Relaxed structures: amorphous SiO2/HfO2 with an oxide layer of 50% C and 50% Ga

Each slab has the added oxide between SiO2 below and HfO2 above. Learned potentials melted, quenched and relaxed it. DFT then relaxed only its middle, for up to 12 steps.

A slab (C4Ga4Hf24O110Si24), relaxed in r2SCAN:
166
Lattice="10.5 0 0 0 10.5 0 0 0 29" pbc="T T F"
O 7.592 0.254 5.035
O 5.003 0.852 5.026
O 8.409 8.034 5.041
O 2.281 0.068 5.312
O 10.147 10.115 5.261
O 7.334 5.437 5.413
O 4.732 4.597 5.475
O 6.743 2.852 5.581
Si 8.635 9.6 5.563
Si 6.46 1.243 5.696
O 2.041 4.934 5.749
Si 3.574 0.929 5.824
O 3.147 2.494 5.779
O 9.927 5.965 5.846
Si 8.407 6.592 5.871
Si 6.264 4.363 6.031
Si 3.355 4.049 6.164
Si 0.918 10.482 6.21
Si 0.693 5.272 6.617
O 0.814 1.424 6.932
O 8.428 9.501 7.172
O 3.861 0.274 7.3
O 6.341 0.931 7.288
O 0.218 3.897 7.282
O 7.872 6.981 7.363
O 0.94 9.397 7.414
O 5.873 8.886 7.479
O 6.105 4.55 7.662
O 3.555 4.084 7.79
O 1.153 6.205 7.844
Si 7.405 8.448 7.868
Si 5.293 10.36 7.941
Si 0.314 2.493 8.023
O 9.287 2.164 8.416
Si 4.897 4.13 8.703
Si 0.538 9.387 8.994
O 1.228 2.39 9.392
Si 0.983 6.588 9.368
O 0.072 7.91 9.438
O 9.803 10.334 9.428
O 5.435 2.849 9.505
O 7.506 8.363 9.484
O 5.12 10.49 9.518
Si 9.051 1.232 9.713
O 1.866 9.755 9.847
O 4.529 5.193 9.891
O 2.479 6.923 9.856
O 4.997 7.745 9.913
O 7.484 1.226 9.996
O 0.32 5.423 10.242
Si 3.953 6.62 10.375
Si 6.465 2.32 10.641
Si 6.443 8.007 10.653
O 9.767 1.909 11
Si 0.864 2.186 10.996
Si 5.2 10.456 11.137
O 7.261 3.513 11.373
Si 2.205 9.965 11.417
O 6.721 6.715 11.565
O 6.276 9.336 11.575
O 1.575 0.933 11.744
O 5.591 1.432 11.676
O 3.772 10.063 11.728
O 1.159 3.542 11.823
Si 0.399 4.982 11.804
O 3.781 6.774 12.022
O 9.38 4.888 12.335
O 1.775 8.651 12.29
O 1.259 6.08 12.618
Si 8.136 3.917 12.697
Si 2.38 7.234 12.866
Ga 5.827 6.241 13.049
O 8.647 2.62 13.484
O 7.069 4.792 13.637
O 4.635 5.329 14.112
O 6.119 7.715 14.167
O 2.771 7.317 14.419
O 5.524 2.228 14.773
O 0.314 3.707 14.902
Ga 5.813 4.094 14.924
O 1.729 10.472 14.921
C 2.873 10.364 15.082
Ga 9.316 2.545 15.156
O 4.019 10.265 15.248
C 6.632 1.899 15.325
O 7.002 0.688 15.408
C 6.129 7.944 15.411
O 7.372 2.897 15.729
O 2.029 4.857 15.683
C 0.808 4.48 15.788
Hf 3.61 6.107 15.807
O 7.201 8.408 15.93
O 5.098 7.703 16.166
O 9.777 1.392 16.384
O 4.981 4.691 16.448
O 0.103 4.907 16.756
Ga 7.338 10.028 16.817
O 8.81 9.826 17.818
O 3.43 6.422 17.939
O 5.885 10.07 17.868
O 6.024 2.703 18.185
O 8.63 3.042 18.296
O 6.027 6.336 18.321
Hf 9.767 1.225 18.381
O 3.548 2.905 18.354
O 9.036 6.47 18.374
O 3.544 9.836 18.39
Hf 5.053 4.484 18.501
Hf 5.066 8.2 18.553
Hf 4.763 1.15 18.738
Hf 9.912 4.522 18.69
O 0.655 2.641 18.794
Hf 9.828 8.337 18.782
O 0.523 10.235 19.04
O 1.201 7.853 19.345
O 1.161 4.909 19.677
Hf 2.276 3.07 19.839
Hf 2.493 6.388 19.796
Hf 2.258 9.722 19.846
Hf 7.319 2.693 19.923
Hf 7.436 6.434 19.859
O 6.357 8.148 19.939
O 6.403 4.565 20.014
O 3.119 1.143 20.21
O 8.854 1.338 20.222
O 3.68 4.694 20.22
O 3.651 8.078 20.25
O 5.878 1.296 20.271
O 8.89 4.715 20.368
O 8.932 8.056 20.384
O 2.413 2.913 21.971
O 7.662 2.917 21.982
O 2.41 6.417 21.975
O 7.658 6.419 21.988
O 2.409 9.909 21.971
O 7.656 9.912 21.984
O 4.942 2.913 22.172
O 10.189 2.915 22.176
O 4.941 6.413 22.169
O 10.187 6.414 22.176
O 4.938 9.91 22.177
O 10.185 9.91 22.18
Hf 3.829 1.161 22.454
Hf 9.077 1.162 22.466
Hf 3.827 4.662 22.454
Hf 9.075 4.663 22.469
Hf 3.824 8.161 22.457
Hf 9.071 8.162 22.47
Hf 1.167 2.911 23.559
Hf 6.412 2.911 23.566
Hf 1.161 6.411 23.562
Hf 6.406 6.412 23.569
Hf 1.165 9.909 23.561
Hf 6.41 9.91 23.569
O 2.46 1.159 23.925
O 7.707 1.164 23.937
O 2.46 4.658 23.928
O 7.706 4.659 23.943
O 2.46 8.164 23.935
O 7.706 8.166 23.949
O 0.02 1.162 23.989
O 5.265 1.163 23.988
O 0.019 4.665 23.99
O 5.263 4.665 23.986
O 0.018 8.159 23.993
O 5.263 8.158 23.988

A slab (C4Ga4Hf24O110Si24), relaxed in r2SCAN:
166
Lattice="10.5 0 0 0 10.5 0 0 0 30" pbc="T T F"
O 1.678 7.81 5.431
O 2.26 10.498 5.664
O 1.025 2.388 5.874
O 1.518 5.007 5.929
O 9.948 6.637 5.896
O 4.038 8.484 6.083
O 7.526 5.428 6.202
Si 1.042 6.544 6.213
Si 2.509 8.99 6.189
Si 2.102 1.363 6.539
O 3.497 2.172 6.529
O 5.747 3.474 6.604
Si 0.705 3.779 6.649
O 9.637 4.157 6.622
O 5.216 6.1 6.564
O 5.687 0.768 6.689
Si 9.001 5.64 6.751
Si 6.244 4.941 7.05
Si 4.978 2.168 7.144
Si 4.938 7.596 7.092
O 6.199 8.6 7.364
O 2.074 9.091 7.742
O 1.365 6.654 7.812
Si 6.011 10.142 7.83
O 1.629 1.094 8.088
O 8.922 6.267 8.243
O 0.963 3.523 8.251
O 7.383 0.137 8.498
O 9.574 1.588 8.547
O 4.189 7.248 8.46
O 6.573 4.87 8.657
Si 1.471 7.997 8.737
O 4.911 2.234 8.787
Si 0.591 2.062 8.891
O 4.709 10.22 8.856
O 10.448 8.305 9.164
O 7.436 2.585 9.342
Si 8.236 1.189 9.366
Si 9.518 7.01 9.542
O 3.312 5.033 9.731
Si 4.678 1.056 9.881
Si 6.934 3.978 9.894
Si 3.663 6.686 9.902
O 2.333 7.62 10.066
O 10.292 5.857 10.43
O 0.618 1.985 10.49
O 8.395 7.652 10.516
O 3.394 1.637 10.703
O 5.591 3.867 10.774
O 8.024 4.687 10.823
O 8.337 0.882 10.941
O 2.755 4.426 10.929
O 5.777 0.797 11.08
O 4.686 6.859 11.133
Si 9.403 5.08 11.561
Si 3.118 2.938 11.659
Si 7.087 1.168 11.986
Si 0.323 2.303 12.054
Si 8.373 7.663 12.147
O 10.002 3.712 12.171
Si 5.707 3.769 12.381
O 6.805 7.71 12.518
O 1.818 2.642 12.585
O 6.888 2.667 12.627
Si 5.461 6.798 12.567
O 9.033 6.236 12.664
O 9.238 8.903 12.745
O 4.28 3.129 12.791
O 10.159 1.049 12.851
O 5.929 5.257 12.953
O 7.582 0.31 13.256
Si 9.158 10.375 13.474
O 4.5 7.364 13.721
O 2.735 0.845 14.804
O 9.496 10.223 15.037
C 2.56 1.948 15.116
O 0.705 5.634 15.132
O 7.031 7.024 15.228
Ga 4.721 7.015 15.441
O 2.403 3.05 15.457
O 6.028 0.228 15.831
Ga 9.744 2.666 15.825
O 4.702 5.243 15.83
C 7.759 6.289 15.773
C 5.557 1.26 16.034
C 1.016 6.36 15.965
O 5.017 2.285 16.217
O 8.46 5.536 16.306
O 8.017 2.433 16.706
O 1.353 7.09 16.828
O 4.576 8.033 16.845
Hf 9.675 9.989 17.035
O 0.537 1.165 17.26
O 8.467 8.361 17.394
Hf 4.544 4.54 17.585
O 2.896 3.537 18.326
O 6.144 5.946 18.534
O 0.283 9.116 18.473
O 8.815 0.392 18.587
Hf 7.902 2.254 18.593
O 5.917 3.392 18.56
O 3.393 5.948 18.611
Ga 4.591 7.494 18.579
Hf 1.31 2.234 18.734
O 9.909 3.179 18.689
O 6.226 0.943 18.93
O 3.087 1.042 18.924
O 9.877 6.312 18.997
Hf 7.851 7.303 18.961
Hf 1.209 7.485 19.28
O 3.087 8.453 19.285
Ga 4.693 1.912 19.417
O 6.007 8.389 19.393
O 7.991 3.612 20.202
Hf 9.829 4.626 20.182
Hf 2.933 4.711 20.323
Hf 6.263 4.747 20.32
O 8.305 8.745 20.286
Hf 9.834 10.047 20.284
Hf 2.71 10.102 20.325
Hf 6.573 10.053 20.341
O 1.188 3.607 20.36
O 1.005 0.873 20.453
O 4.497 3.37 20.587
O 7.926 6.044 20.719
O 1.307 6.088 20.741
O 4.621 0.402 20.822
O 1.004 8.791 20.763
O 8.167 0.789 20.862
O 4.616 5.96 20.866
O 2.854 4.85 22.441
O 6.356 4.85 22.442
O 9.857 4.851 22.444
O 2.856 10.1 22.43
O 6.353 10.102 22.43
O 9.856 10.105 22.428
O 2.855 2.126 22.624
O 6.355 2.127 22.628
O 9.855 2.131 22.626
O 2.856 7.374 22.635
O 6.357 7.374 22.634
O 9.856 7.377 22.624
Hf 1.105 1.012 22.912
Hf 4.604 1.01 22.91
Hf 8.105 1.013 22.911
Hf 1.105 6.259 22.925
Hf 4.606 6.26 22.926
Hf 8.106 6.259 22.926
Hf 2.856 3.592 24.02
Hf 6.355 3.592 24.022
Hf 9.856 3.593 24.024
Hf 2.856 8.848 24.017
Hf 6.357 8.849 24.016
Hf 9.856 8.847 24.011
O 1.105 2.443 24.442
O 4.604 2.443 24.44
O 8.105 2.443 24.444
O 1.107 4.886 24.397
O 4.604 4.885 24.395
O 8.104 4.885 24.398
O 1.101 7.698 24.446
O 4.606 7.699 24.449
O 8.109 7.699 24.446
O 1.104 10.138 24.382
O 4.604 10.139 24.384
O 8.102 10.138 24.38

A slab (C4Ga4Hf24O110Si24), relaxed in r2SCAN:
166
Lattice="10.5 0 0 0 10.5 0 0 0 30" pbc="T T F"
O 0.426 2.668 5.434
O 5.72 2.302 5.499
O 3.056 2.138 5.556
O 8.345 2.953 5.587
O 6.562 4.777 6.065
Si 6.883 3.196 6.194
Si 4.426 1.811 6.347
Si 9.728 3.36 6.295
Si 1.737 2.535 6.39
O 10.031 4.957 6.42
O 4.343 6.039 6.389
O 3.531 8.483 6.467
O 1.696 6.511 6.568
O 4.562 0.267 6.724
Si 3.181 6.99 6.969
Si 5.746 5.693 7.114
O 1.871 3.975 7.158
Si 0.891 5.282 7.26
O 1.403 1.349 7.466
O 6.633 6.939 7.602
Si 4.098 9.515 7.59
O 4.299 2.592 7.77
O 6.863 2.815 7.789
O 9.836 2.84 7.849
O 9.449 0.381 8.324
Si 0.095 1.511 8.422
O 5.412 4.876 8.475
O 5.341 8.984 8.479
Si 5.512 3.273 8.589
O 3.284 7.019 8.604
O 7.892 8.933 8.651
O 2.936 9.624 8.742
O 0.522 5.616 8.798
Si 6.588 8.017 8.806
Si 8.506 10.186 9.425
Si 2.791 8.237 9.592
O 0.627 1.546 9.934
O 1.247 7.92 9.921
O 7.362 0.632 10.146
O 5.446 2.903 10.127
Si 0.662 6.424 10.18
O 6.572 7.396 10.309
O 9.45 9.664 10.614
O 9.745 6.672 10.912
O 3.649 8.175 10.941
O 1.615 5.62 11.236
Si 1.337 1.27 11.348
O 2.71 0.377 11.359
O 6.437 5.044 11.47
Si 5.812 3.574 11.558
Si 6.92 0.931 11.703
Si 6.558 6.634 11.75
O 1.823 2.73 11.834
O 5.384 0.449 11.977
O 6.911 2.511 12.124
Si 9.52 10.028 12.183
O 4.411 3.696 12.342
O 0.242 0.592 12.356
Si 3.853 0.349 12.544
Si 9.512 7.056 12.481
Si 3.861 7.924 12.527
O 8.062 0.165 12.597
O 7.912 6.818 12.647
O 5.317 7.199 12.639
Si 2.995 3.131 12.879
Si 1.673 5.773 12.869
O 9.794 8.607 12.902
O 2.7 6.999 13.17
O 3.793 9.388 13.249
O 0.125 6.157 13.319
O 3.443 1.645 13.508
O 2.281 4.429 13.58
O 6.292 9.268 15.026
C 6.955 10.193 15.259
O 7.608 0.628 15.479
O 0.03 10.339 15.47
O 7.482 6.851 15.737
O 0.292 3.492 15.778
O 0.147 8.13 15.775
C 10.173 9.295 16.128
C 9.704 3.867 16.242
O 8.729 3.016 16.257
C 6.706 6.148 16.252
O 5.733 2.474 16.416
Hf 0.987 1.43 16.582
O 2.552 2.604 16.667
O 9.495 5.071 16.74
O 5.909 5.417 16.747
Ga 0.342 6.606 16.829
O 1.912 5.822 17.099
O 9.334 9.396 17.083
O 2.149 10.473 17.108
Ga 4.198 2.282 17.276
Ga 7.285 2.507 17.267
O 0.12 1.461 18.354
O 7.702 1.242 18.518
O 10.262 6.832 18.549
O 4.272 0.993 18.677
O 4.117 3.638 18.708
O 7.444 3.767 18.742
Hf 2.402 5.019 18.8
O 4.142 6.175 18.842
O 7.433 6.309 18.842
O 4.147 8.988 18.93
O 0.482 4.106 18.979
O 7.295 9.276 18.997
Hf 2.469 10.156 18.999
Hf 9.168 10.291 19.02
O 0.559 9.374 19.092
Hf 5.789 5.133 19.249
Hf 9.168 5.185 19.197
Ga 5.668 10.171 19.412
O 2.209 1.267 20.223
Hf 0.489 2.498 20.243
O 2.056 6.489 20.154
Hf 0.428 7.754 20.318
Hf 7.553 2.329 20.357
Hf 4.024 2.355 20.372
Hf 3.965 7.569 20.366
Hf 7.452 7.707 20.372
O 9.298 1.22 20.534
O 5.847 1.19 20.563
O 2.359 3.714 20.745
O 5.762 6.456 20.727
O 9.222 6.466 20.726
O 9.166 9.007 20.736
O 5.747 3.734 20.779
O 9.169 3.751 20.762
O 2.317 8.916 20.819
O 5.69 8.936 20.889
O 0.493 2.571 22.473
O 3.995 2.572 22.469
O 7.503 2.569 22.473
O 0.492 7.823 22.462
O 3.994 7.824 22.463
O 7.498 7.819 22.464
O 0.491 5.097 22.664
O 3.992 5.096 22.666
O 7.495 5.096 22.665
O 0.492 10.35 22.656
O 3.997 10.35 22.658
O 7.496 10.346 22.654
Hf 2.242 9.235 22.942
Hf 5.744 9.233 22.946
Hf 9.244 9.229 22.942
Hf 2.24 3.982 22.955
Hf 5.743 3.984 22.956
Hf 9.243 3.979 22.959
Hf 0.491 6.571 24.048
Hf 3.991 6.572 24.049
Hf 0.492 1.315 24.052
Hf 3.995 1.318 24.051
Hf 7.496 1.312 24.052
Hf 7.494 6.569 24.051
O 2.245 2.609 24.426
O 5.742 2.61 24.426
O 9.244 2.606 24.434
O 2.24 7.863 24.415
O 5.739 7.864 24.421
O 9.243 7.861 24.42
O 2.243 0.168 24.471
O 5.748 0.168 24.474
O 9.242 0.163 24.472
O 2.24 5.422 24.479
O 5.743 5.424 24.478
O 9.241 5.42 24.482

A slab (C4Ga4Hf24O110Si24), relaxed in r2SCAN:
166
Lattice="10.5 0 0 0 10.5 0 0 0 30" pbc="T T F"
O 8.34 2.939 5.488
O 9.342 5.638 5.728
O 2.795 9.296 5.919
O 4.373 0.968 6.076
O 0.444 3.66 6.087
O 0.24 7.899 6.052
Si 9.357 4.074 6.174
O 2.63 5.498 6.193
O 7.881 7.636 6.449
O 5.598 9.187 6.499
O 5.832 3.13 6.617
Si 9.432 7.019 6.595
Si 4.148 9.952 6.624
O 2.979 3.093 6.693
Si 1.805 4.212 6.818
O 5.072 6.774 6.786
Si 1.552 8.604 6.791
Si 4.413 2.364 6.925
Si 7.42 2.819 6.897
Si 6.339 7.835 7.063
Si 3.541 6.37 7.241
O 8.438 3.956 7.573
O 2.469 7.542 7.656
O 0.802 9.751 7.655
O 7.462 1.465 7.83
O 9.897 6.681 8.136
O 3.784 10.035 8.216
O 1.189 4.68 8.275
O 4.423 2.023 8.513
O 3.766 5.393 8.516
O 6.7 7.83 8.64
Si 0.62 0.262 8.894
O 9.77 1.144 8.881
O 1.883 1.278 8.895
Si 3.447 0.871 9.078
Si 0.252 5.694 9.136
Si 8.202 1.289 9.284
O 1.169 6.865 9.831
O 8.109 2.802 9.943
Si 6.784 6.902 10.041
O 9.987 4.705 10.07
Si 4.112 5.364 10.079
O 7.528 5.443 10.15
O 0.544 9.627 10.107
O 7.449 0.422 10.438
O 5.224 6.561 10.447
O 4.692 3.907 10.453
Si 8.556 4.202 10.611
O 3.494 0.838 10.696
Si 0.649 8.106 10.728
O 3.078 5.78 11.233
O 9.769 7.416 11.216
O 7.282 7.829 11.263
O 1.272 2.48 11.464
Si 2.589 1.649 11.822
Si 6.81 0.881 11.913
O 6.126 2.331 11.878
Si 4.933 3.402 11.994
O 1.594 8.314 12.011
O 8.94 3.941 12.162
Si 8.596 7.788 12.24
O 5.796 10.206 12.402
O 3.648 2.606 12.593
Ga 0.119 3.392 12.644
Hf 4.192 6.477 12.708
O 9.033 9.276 12.708
O 2.176 0.399 12.847
O 5.16 4.741 12.89
O 3.856 8.696 12.875
O 7.93 1.016 13.095
Si 2.331 9.248 13.085
O 1.103 4.96 13.293
O 8.377 6.894 13.556
Si 5.407 9.242 13.684
O 5.676 7.558 13.789
Si 8.37 10.172 13.875
O 0.244 2.265 14.043
O 2.791 6.188 14.084
C 1.58 5.665 14.203
O 1.597 9.231 14.51
O 7.077 9.359 14.462
Hf 1.043 0.738 14.827
O 4.631 9.881 14.947
O 9.478 10.421 15.029
Hf 7.205 7.158 15.163
O 0.972 5.984 15.283
O 3.165 3.708 15.443
O 2.84 1.489 15.508
C 3.598 2.502 15.573
O 6.378 5.423 15.702
O 4.853 2.408 15.882
Hf 4.899 4.434 16.475
O 8.497 8.134 16.518
Ga 4.636 9.192 16.596
Ga 9.724 9.585 16.735
O 0.694 0.342 16.791
O 9.848 3.131 16.825
O 5.923 7.847 16.757
C 8.704 3.154 16.998
Hf 1.679 6.861 17.039
O 2.959 8.658 17.126
O 7.554 3.164 17.194
O 3.361 5.652 17.26
O 0.106 6.172 17.871
O 0.528 8.583 17.918
Ga 1.865 9.94 17.878
O 5.548 10.067 17.965
O 8.578 10.256 18.036
Hf 7.206 8.674 18.116
O 5.013 3.89 18.378
O 8.218 6.979 19.086
O 2.449 0.533 19.154
Hf 3.215 5.073 19.244
O 2.096 3.485 19.419
O 2.034 6.712 19.372
Hf 0.103 7.295 19.573
O 7.391 4.994 19.684
C 8.298 5.848 19.708
Hf 5.337 0.086 19.925
Hf 8.686 0.322 20.006
O 7.097 1.729 19.95
O 7.084 9.497 19.968
Hf 5.992 3.461 20.115
O 9.447 5.633 20.306
O 10.298 1.632 20.374
Hf 1.855 1.851 20.4
O 9.849 9.046 20.395
O 4.501 1.994 20.489
O 4.675 5.132 20.53
O 4.418 9.095 20.541
O 3.051 0.178 22.137
O 8.302 0.177 22.127
O 3.051 3.676 22.136
O 8.303 3.676 22.126
O 3.052 7.175 22.137
O 8.304 7.176 22.126
O 0.329 0.172 22.328
O 5.577 0.172 22.331
O 0.33 3.673 22.326
O 5.577 3.672 22.331
O 0.331 7.173 22.324
O 5.577 7.171 22.329
Hf 4.464 1.922 22.623
Hf 9.716 1.922 22.611
Hf 4.464 5.421 22.622
Hf 9.716 5.423 22.611
Hf 4.465 8.922 22.621
Hf 9.717 8.922 22.61
Hf 1.799 0.171 23.719
Hf 7.053 0.171 23.713
Hf 1.799 3.671 23.719
Hf 7.053 3.671 23.713
Hf 1.799 7.171 23.718
Hf 7.053 7.171 23.712
O 0.653 1.922 24.139
O 3.094 1.925 24.095
O 5.907 1.921 24.144
O 8.346 1.924 24.083
O 0.652 5.423 24.14
O 3.093 5.422 24.094
O 5.906 5.422 24.144
O 8.346 5.424 24.081
O 0.652 8.921 24.141
O 3.094 8.924 24.093
O 5.906 8.921 24.144
O 8.345 8.923 24.081

A slab (C4Ga4Hf24O110Si24), relaxed in r2SCAN:
166
Lattice="10.5 0 0 0 10.5 0 0 0 29" pbc="T T F"
O 6.88 1.986 5.069
O 9.453 3.037 5.058
O 0.9 5.006 5.162
O 8.8 5.603 5.283
O 7.811 8.13 5.304
O 8.746 0.333 5.441
O 3.539 5.602 5.46
Si 8.409 1.913 5.644
O 6.226 5.941 5.562
O 4.389 0.881 5.721
Si 9.922 4.499 5.678
O 1.839 7.519 5.672
O 4.967 3.49 5.767
Si 2.026 5.938 5.926
Si 7.684 6.596 5.905
Si 5.539 1.998 5.991
O 10.185 8.838 5.991
O 2.057 10.131 5.973
Si 4.941 5.082 6.078
Si 8.664 9.329 6.052
Si 1.22 8.806 6.415
Si 3.386 0.126 6.762
O 8.416 2.32 7.215
O 10.035 4.465 7.307
O 3.985 9.291 7.448
O 5.978 1.661 7.537
O 1.813 5.718 7.526
O 7.998 6.759 7.519
O 8.048 9.364 7.572
O 4.933 5.23 7.682
O 3.024 1.074 8.006
O 1.264 8.725 8.037
O 1.68 3.224 8.104
Si 0.859 4.606 8.221
O 5.887 7.891 8.231
Si 7.259 2.281 8.331
Si 7.469 8.053 8.371
Si 4.512 8.521 8.749
Si 2.769 2.362 8.925
O 6.719 3.691 8.948
Si 5.239 4.376 9.022
O 4.119 3.215 9.198
O 3.562 7.275 9.184
O 10.287 10.423 9.35
O 7.884 1.347 9.485
Si 0.814 9.171 9.494
O 0.437 4.909 9.755
O 7.75 8.187 9.957
O 4.678 9.492 10.053
Si 9.183 0.747 10.236
O 5.142 5.445 10.261
O 0.099 7.972 10.31
O 2.152 9.474 10.345
O 2.154 1.914 10.351
Si 3.841 6.386 10.526
O 10.018 1.955 10.899
O 2.667 5.384 10.919
Si 3.525 9.137 11.145
Si 1.124 5.029 11.23
O 8.613 10.25 11.364
Si 1.017 2.094 11.495
Si 7.899 8.803 11.462
O 3.883 7.585 11.653
Si 10.482 7.704 11.916
O 1.093 3.624 12.037
O 0.463 6.178 12.15
O 8.91 7.837 12.301
O 6.519 9.003 12.279
O 3.347 9.942 12.52
O 1.223 0.972 12.64
O 0.877 8.794 12.706
Si 1.813 10.05 13.177
Ga 5.85 8.436 13.806
O 6.24 6.619 13.916
O 9.003 2.972 14.461
O 4.541 1.271 14.713
O 2.031 9.94 14.742
C 7.179 6.525 14.812
C 9.794 2.252 14.928
O 6.179 2.725 15.046
O 7.682 5.408 15.073
C 4.955 2.377 15.159
O 4.791 8.844 15.164
O 0.088 1.523 15.361
O 7.497 7.61 15.437
Ga 3.566 10.277 15.608
O 4.186 3.3 15.747
O 8.485 9.989 16.174
Hf 6.785 4.147 16.482
O 10.377 7.853 16.506
O 3.141 1.018 16.885
Ga 2.808 2.793 16.907
Hf 4.857 7.697 17.059
C 8.412 0.213 17.188
O 8.148 1.417 17.253
O 8.462 3.899 17.302
O 5.971 5.88 17.276
O 3.119 6.612 17.332
Hf 8.65 8.096 17.32
O 3.37 9.107 17.305
O 1.14 3.206 17.384
Hf 1.44 7.982 17.686
O 6.407 8.881 17.667
O 6.173 2.968 18.058
O 1.181 9.976 18.108
O 1.013 6.12 18.448
O 8.611 10.006 18.366
Ga 2.991 0.176 18.523
O 8.358 6.417 18.487
O 3.292 2.78 18.749
Hf 8.316 2.85 18.96
O 4.799 7.422 19.123
O 10.089 8.203 19.159
O 4.652 0.463 19.326
Hf 1.104 2.912 19.322
Hf 3.095 6.134 19.324
O 9.91 1.582 19.352
Hf 6.416 6.181 19.39
Hf 6.326 9.855 19.453
Hf 5.047 2.83 19.619
O 9.883 4.127 19.585
Hf 0.011 10.191 19.63
O 4.729 4.848 19.659
Hf 10.042 6.117 19.664
O 2.229 7.883 19.918
O 1.853 0.943 19.964
O 7.169 1.153 19.966
O 7.273 4.38 20.033
O 2.03 4.556 20.106
O 7.178 8.058 20.085
O 0.705 2.759 21.613
O 5.955 2.764 21.622
O 0.703 6.262 21.613
O 5.955 6.264 21.62
O 0.706 9.764 21.617
O 5.957 9.766 21.621
O 3.235 2.765 21.808
O 8.484 2.766 21.815
O 3.235 6.263 21.813
O 8.485 6.267 21.82
O 3.236 9.762 21.812
O 8.486 9.768 21.815
Hf 2.121 1.013 22.094
Hf 7.37 1.016 22.104
Hf 2.122 4.512 22.095
Hf 7.373 4.516 22.105
Hf 2.123 8.013 22.097
Hf 7.373 8.017 22.103
Hf 4.706 2.763 23.204
Hf 9.96 2.763 23.202
Hf 4.709 6.262 23.205
Hf 9.963 6.264 23.205
Hf 4.708 9.763 23.204
Hf 9.96 9.766 23.204
O 0.758 1.014 23.573
O 3.563 1.016 23.62
O 6.006 1.013 23.581
O 8.815 1.017 23.629
O 0.758 4.511 23.57
O 3.563 4.513 23.626
O 6.007 4.515 23.58
O 8.817 4.514 23.631
O 0.758 8.009 23.573
O 3.564 8.014 23.627
O 6.006 8.013 23.577
O 8.816 8.02 23.631
